Relaxed surfaces of BaTiLi2Se4 (I-42m)

Miller indices refer to the conventional cell with roughly a = 7.0 Å, c = 8.3 Å. A slab's termination, or an adsorbate's site, needn't be the most stable one. Unless it was free, the lattice is the bulk crystal's, which may come from another functional.

A (100) slab (3 Ba, 6 Li, 12 Se and 3 Ti atoms), relaxed in r2SCAN+rVV10:
24
Lattice="7.0111 0 0 0 8.4173 0 0 0 25.5672" pbc="T T F"
Se 5.862 2.59 7.722
Se 1.149 5.827 7.722
Ti 0 4.209 8.986
Ba 0 0 9.29
Li 4.107 2.79 9.492
Li 2.904 5.627 9.492
Se 1.602 3.007 10.391
Se 5.409 5.41 10.391
Se 4.96 1.387 11.486
Se 2.051 7.03 11.486
Ti 3.506 0 12.784
Li 0 2.223 12.784
Ba 3.506 4.209 12.784
Li 0 6.194 12.784
Se 2.051 1.387 14.081
Se 4.96 7.03 14.081
Se 5.409 3.007 15.176
Se 1.602 5.41 15.176
Li 2.904 2.79 16.075
Li 4.107 5.627 16.075
Ba 0 0 16.277
Ti 0 4.209 16.581
Se 1.149 2.59 17.845
Se 5.862 5.827 17.845

A (110) slab (3 Ba, 6 Li, 12 Se and 3 Ti atoms), relaxed in r2SCAN+rVV10:
24
Lattice="6.5031 0 0 -1.0556 6.4169 0 0 0 30.6727" pbc="T T F"
Se 1.148 1.066 8.523
Li 5.5 2.157 8.707
Se 4.294 0.503 10.298
Se 5.823 4.07 10.319
Ti 0.138 0.044 10.372
Ba 2.518 3.408 10.461
Se 1.027 1.085 12.358
Li 3.442 0.256 12.829
Li 5.878 3.164 12.854
Se 3.601 4.419 13.389
Ba 0.141 0.033 15.336
Se 3.473 1.066 15.336
Ti 2.734 3.337 15.336
Se 0.347 3.424 15.336
Se 3.601 4.419 17.284
Li 3.442 0.256 17.844
Li 5.878 3.164 17.819
Se 1.027 1.085 18.315
Ba 2.518 3.408 20.212
Ti 0.138 0.044 20.3
Se 4.294 0.503 20.375
Se 5.823 4.07 20.354
Li 5.5 2.157 21.966
Se 1.148 1.066 22.15

A (001) slab (3 Ba, 6 Li, 12 Se and 3 Ti atoms), relaxed in r2SCAN+rVV10:
24
Lattice="7.0111 0 0 0 7.0111 0 0 0 28.426" pbc="T T F"
Li 0 3.506 8.245
Se 1.996 2.141 8.606
Se 5.015 4.87 8.606
Ti 3.506 3.506 9.863
Ba 0 0 10.146
Se 4.854 2.128 11.313
Se 2.157 4.883 11.313
Li 3.506 0 12.02
Li 0 3.506 12.041
Se 1.378 1.385 12.844
Se 5.633 5.626 12.844
Ti 0 0 14.213
Ba 3.506 3.506 14.213
Se 5.633 1.385 15.582
Se 1.378 5.626 15.582
Li 3.506 0 16.406
Li 0 3.506 16.385
Se 2.157 2.128 17.113
Se 4.854 4.883 17.113
Ba 0 0 18.28
Ti 3.506 3.506 18.563
Se 5.015 2.141 19.82
Se 1.996 4.87 19.82
Li 0 3.506 20.181

A (101) slab (6 Ba, 12 Li, 24 Se and 6 Ti atoms), relaxed in r2SCAN+rVV10:
48
Lattice="7.0111 0 0 0 10.9548 0 0 0 31.9613" pbc="T T F"
Ba 6.991 0.117 8.281
Se 5.87 3.072 8.476
Se 1.994 8.662 8.567
Li 0.225 6.992 9.402
Li 4.027 2.225 10.068
Ti 0.046 3.31 10.505
Se 1.46 5.192 10.504
Ti 3.416 8.734 10.492
Se 4.826 10.703 10.491
Se 4.955 6.934 10.638
Se 1.478 1.382 10.741
Li 3.533 5.056 11.921
Li 6.978 10.293 11.975
Se 5.453 3.343 12.327
Se 2.093 8.846 12.502
Ba 6.941 6.468 13.26
Ba 3.414 0.928 13.377
Se 2.025 4.026 14.029
Se 5.58 9.509 14.046
Li 6.88 2.599 14.546
Li 3.434 8.081 14.645
Se 1.281 0.697 15.841
Se 4.812 6.156 15.778
Ti 3.412 4.226 15.953
Ti 6.917 9.699 16.009
Se 4.786 2.274 16.12
Se 1.307 7.769 16.183
Li 6.94 5.845 17.317
Li 3.375 0.372 17.415
Se 2.074 4.417 17.916
Se 5.53 9.9 17.932
Ba 6.92 2.043 18.585
Ba 3.436 7.458 18.702
Se 5.598 5.08 19.459
Se 1.947 10.583 19.634
Li 3.472 3.632 19.986
Li 0.028 8.869 20.04
Se 4.984 1.589 21.22
Se 1.449 6.992 21.323
Se 1.32 3.223 21.47
Ti 6.921 5.192 21.469
Se 4.966 8.734 21.457
Ti 3.551 10.615 21.457
Li 0.522 0.746 21.893
Li 3.73 6.933 22.559
Se 5.499 5.263 23.394
Se 2.365 10.853 23.485
Ba 3.486 2.854 23.681
